Relaxed surfaces of Li2FeAlO4 (Pc)

Miller indices refer to the conventional cell with roughly a = 5.0 Å, b = 6.3 Å, c = 5.4 Å, beta = 90.2°. A slab's termination, or an adsorbate's site, needn't be the most stable one. Unless it was free, the lattice is the bulk crystal's, which may come from another functional.

A (010) slab (8 Al, 8 Fe, 16 Li and 32 O atoms), relaxed in r2SCAN+U:
64
Lattice="5.3634 0 0 0.0153 9.9256 0 0 0 25.3234" pbc="T T F"
O 0.458 0.577 7.05
O 0.466 5.54 7.05
Fe 2.104 4.946 7.246
Fe 2.111 9.909 7.246
Li 0.481 2.441 7.256
O 2.323 3.112 7.299
Li 0.488 7.404 7.256
O 2.33 8.074 7.299
Li 4.897 0.027 8.647
O 3.091 0.722 8.642
Li 4.904 4.99 8.647
O 3.099 5.685 8.642
Al 3.132 2.49 8.741
Al 3.139 7.453 8.741
O 4.821 2.996 8.869
O 4.829 7.959 8.869
O 2.142 2.991 10.132
O 2.15 7.954 10.132
Li 2.231 0.023 10.274
O 0.406 0.709 10.312
Al 0.449 2.479 10.251
Li 2.239 4.985 10.274
O 0.414 5.672 10.312
Al 0.457 7.442 10.251
O 5.05 3.081 11.73
O 5.058 8.044 11.73
Fe 4.929 0.012 11.84
Li 3.116 2.518 11.849
Fe 4.937 4.975 11.84
Li 3.124 7.48 11.849
O 3.141 0.524 11.92
O 3.149 5.487 11.92
O 0.459 0.524 13.404
O 0.467 5.487 13.404
Fe 2.247 0.012 13.483
Li 0.435 2.518 13.475
Fe 2.255 4.975 13.483
Li 0.442 7.48 13.475
O 2.369 3.081 13.593
O 2.376 8.044 13.593
Li 4.913 0.023 15.049
O 3.088 0.709 15.011
Li 4.92 4.985 15.049
O 3.096 5.672 15.011
Al 3.131 2.479 15.073
Al 3.139 7.442 15.073
O 4.824 2.991 15.192
O 4.832 7.954 15.192
O 2.139 2.996 16.454
O 2.147 7.959 16.454
Al 0.45 2.49 16.582
Al 0.458 7.453 16.582
Li 2.215 0.027 16.676
O 0.41 0.722 16.682
Li 2.223 4.99 16.676
O 0.417 5.685 16.682
O 5.004 3.112 18.024
O 5.012 8.074 18.024
Li 3.162 2.441 18.068
Fe 4.785 4.946 18.077
Li 3.17 7.404 18.068
Fe 4.793 9.909 18.077
O 3.14 0.577 18.273
O 3.148 5.54 18.273

A (011) slab (12 Al, 12 Fe, 24 Li and 48 O atoms), relaxed in r2SCAN+U with the first 32 atoms held:
96
Lattice="9.6786 0 0 -4.5807 8.5164 0 0 0 25.804" pbc="T T F"
O 8.36 0.163 11.231
Li 0.175 2.729 11.165
O 1.231 4.422 11.231
Li 2.724 6.987 11.165
Fe 3.012 3.953 11.559
Fe -4.118 8.211 11.559
O 1.446 1.312 11.729
O 3.995 5.57 11.729
Al 4.78 0.021 12.194
O 5.76 1.495 12.215
Al 7.328 4.28 12.194
O -1.369 5.753 12.215
Fe 7.587 1.219 12.555
O -1.265 2.929 12.571
Fe 0.457 5.477 12.555
O 1.284 7.188 12.571
O 3.183 3.033 13.188
O 5.732 7.292 13.188
Al 2.304 1.498 13.268
Al 4.853 5.756 13.268
O 3.495 0.188 13.401
O 6.044 4.447 13.401
Li 5.065 2.718 13.561
Li -2.064 6.977 13.561
O 7.853 0.462 14.245
O 0.723 4.721 14.245
Li -0.24 2.973 14.27
Li 2.309 7.231 14.27
O 1.186 1.566 14.639
Li 2.573 4.205 14.619
O 3.735 5.824 14.639
Li 5.122 8.464 14.619
O 4.167 2.649 7.026
O -2.962 6.907 7.026
Li 3.313 0.994 7.144
Li 5.862 5.252 7.144
Fe 5.911 2.331 7.61
O 6.999 3.863 7.648
Fe -1.219 6.589 7.61
O -0.13 8.121 7.648
O 1.621 4.046 8.106
O 4.17 8.304 8.106
Fe 3.467 3.706 8.342
Fe -3.663 7.964 8.342
O 1.734 1.19 8.355
O 4.283 5.448 8.355
Al 0.797 2.611 8.452
Al 3.346 6.87 8.452
O 6.225 1.249 9.13
O -0.905 5.507 9.13
Al -1.837 4.028 9.164
Al 0.712 8.286 9.164
O -0.649 2.681 9.349
O 1.899 6.939 9.349
Li 8.052 1 9.47
Li 0.922 5.258 9.47
O 3.664 2.985 10.081
O -3.465 7.243 10.081
Li 2.798 1.176 10.213
Li 5.347 5.435 10.213
Li 5.557 2.434 10.522
O 6.718 4.066 10.537
Li -1.573 6.692 10.522
O -0.412 8.324 10.537
Li 4.315 0.225 15.296
Li 6.864 4.483 15.296
O 5.359 1.938 15.362
O -1.77 6.196 15.362
Fe 7.163 1.464 15.678
O -1.536 3.076 15.736
Fe 0.033 5.722 15.678
O 1.013 7.335 15.736
Al 1.762 1.782 16.312
O 2.762 3.252 16.348
Al 4.311 6.041 16.312
O 5.31 7.511 16.348
O 2.836 0.414 16.638
O 5.385 4.672 16.638
Fe 4.583 2.974 16.694
Fe -2.546 7.233 16.694
O 7.316 0.507 17.284
O 0.187 4.766 17.284
O 0.423 1.916 17.404
Al -0.739 3.24 17.356
O 2.972 6.174 17.404
Al 1.81 7.499 17.356
Li 9.176 0.3 17.562
Li 2.046 4.558 17.562
Li 3.999 0.426 18.238
O 4.786 2.147 18.201
Li 6.548 4.685 18.238
O -2.344 6.405 18.201
O 7.686 3.289 18.526
O 0.557 7.547 18.526
Li 6.63 1.797 18.607
Li -0.5 6.055 18.607

A (100) slab (12 Al, 12 Fe, 24 Li and 48 O atoms), relaxed in r2SCAN+U with the first 48 atoms held:
96
Lattice="5.3634 0 0 0 12.6804 0 0 0 29.0284" pbc="T T F"
Al 0.441 2.417 11.43
Al 3.122 3.924 11.43
Al 0.441 8.757 11.43
Al 3.122 10.264 11.43
Li 3.105 0.819 11.468
Li 0.423 5.521 11.468
Li 3.105 7.159 11.468
Li 0.423 11.861 11.468
O 2.13 2.543 11.944
O 4.812 3.797 11.944
O 2.13 8.884 11.944
O 4.812 10.137 11.944
O 5.043 0.933 12.033
O 2.362 5.407 12.033
O 5.043 7.273 12.033
O 2.362 11.747 12.033
Fe 4.925 0.814 13.925
Li 2.225 2.404 13.93
Li 4.906 3.936 13.93
Fe 2.243 5.527 13.925
Fe 4.925 7.154 13.925
Li 2.225 8.744 13.93
Li 4.906 10.277 13.93
Fe 2.243 11.867 13.925
O 3.136 0.748 14.436
O 0.455 5.592 14.436
O 3.136 7.089 14.436
O 0.455 11.932 14.436
O 0.407 2.339 14.625
O 3.088 4.002 14.625
O 0.407 8.679 14.625
O 3.088 10.342 14.625
Li 3.113 0.819 16.431
Al 0.448 2.417 16.393
Al 3.13 3.924 16.393
Li 0.431 5.521 16.431
Li 3.113 7.159 16.431
Al 0.448 8.757 16.393
Al 3.13 10.264 16.393
Li 0.431 11.861 16.431
O 2.138 2.543 16.907
O 4.82 3.797 16.907
O 2.138 8.884 16.907
O 4.82 10.137 16.907
O 5.051 0.933 16.996
O 2.369 5.407 16.996
O 5.051 7.273 16.996
O 2.369 11.747 16.996
O 1.142 0.289 7.617
O 1.142 6.629 7.617
Fe 5.182 0.677 8.874
Fe 2.17 5.661 8.87
Fe 5.182 7.017 8.874
Fe 2.17 12.001 8.87
Li 2.28 2.314 9.042
Li 2.28 8.654 9.042
Li 4.908 3.925 9.272
Li 4.908 10.265 9.272
O 3.348 0.715 9.361
O 3.348 7.055 9.361
O 3.048 4.04 9.616
O 3.048 10.38 9.616
O 0.449 2.302 9.674
O 0.484 5.451 9.73
O 0.449 8.642 9.674
O 0.484 11.791 9.73
Li 2.296 2.373 18.815
Li 4.888 3.945 18.803
Li 2.296 8.713 18.815
Li 4.888 10.285 18.803
Fe 4.936 0.799 18.857
Fe 2.26 5.497 18.925
Fe 4.936 7.139 18.857
Fe 2.26 11.837 18.925
O 3.163 0.75 19.373
O 0.435 5.58 19.419
O 3.164 7.091 19.373
O 0.435 11.92 19.419
O 3.134 3.935 19.524
O 3.134 10.275 19.524
O 0.432 2.31 19.622
O 0.432 8.65 19.622
Al 0.745 2.95 21.178
Al 0.745 9.29 21.178
Li 2.778 0.816 21.295
Al 3.221 4.023 21.33
Li 2.778 7.157 21.295
Al 3.221 10.363 21.33
Li 0.52 5.527 21.443
Li 0.52 11.867 21.443
O 2.303 5.44 21.636
O 2.303 11.78 21.635
O 2.278 2.574 21.801
O 4.896 3.93 21.829
O 2.278 8.914 21.801
O 4.896 10.27 21.829

A (110) slab (8 Al, 8 Fe, 16 Li and 32 O atoms), relaxed in r2SCAN+U with the first 28 atoms held:
64
Lattice="5.3634 0 0 0.0077 8.0515 0 0 0 29.1676" pbc="T T F"
O 5.051 0.702 11.352
O 3.096 4.715 11.502
Li 2.232 3.029 11.94
Li 0.439 7.025 11.988
O 0.414 3.406 12.527
O 2.377 7.283 12.503
Fe 4.933 1.774 12.917
Al 3.138 5.744 12.943
O 3.144 2.038 13.359
O 4.827 5.961 13.426
Fe 2.251 0.493 13.92
Al 0.456 4.557 13.872
O 2.145 4.974 14.198
O 0.462 0.859 14.282
Li 3.12 3.323 14.886
Li 4.922 7.294 14.903
O 5.059 3.761 15.26
O 3.104 7.774 15.41
Li 2.24 6.088 15.848
Li 0.439 2.032 15.896
O 2.377 2.291 16.411
O 0.422 6.465 16.435
Fe 4.94 4.833 16.824
Al 3.138 0.751 16.851
O 4.827 0.968 17.333
O 3.152 5.097 17.267
Fe 2.259 3.552 17.827
Al 0.464 7.616 17.78
Li 4.758 1.099 7.244
Li 3.321 4.899 7.229
O 4.95 5.559 7.52
O 3.127 1.667 7.561
Li 2.244 0.201 8.205
Li 0.441 4.146 8.364
O 0.405 0.35 8.593
O 2.338 4.211 8.635
Fe 4.932 6.714 8.917
Al 3.115 2.645 8.973
O 3.136 7.051 9.425
O 4.814 2.9 9.519
Al 0.437 1.489 9.95
Fe 2.26 5.515 10.014
O 2.131 1.89 10.279
O 0.462 5.844 10.364
Li 3.125 0.261 10.941
Li 4.9 4.24 10.98
O 2.152 8.042 18.124
O 0.467 3.916 18.214
Li 4.893 2.286 18.782
Li 3.148 6.4 18.761
O 5.071 6.846 19.183
O 3.083 2.77 19.333
Li 2.267 1.067 19.787
Li 0.429 5.157 19.764
O 2.411 5.362 20.288
O 0.402 1.465 20.422
Al 3.194 3.827 20.753
Fe 4.933 7.858 20.79
O 3.144 0.012 21.185
O 4.862 4.066 21.166
Al 0.652 2.849 21.404
Fe 2.178 6.617 21.641
O 2.177 3.197 22.012
O 0.507 6.976 22.085
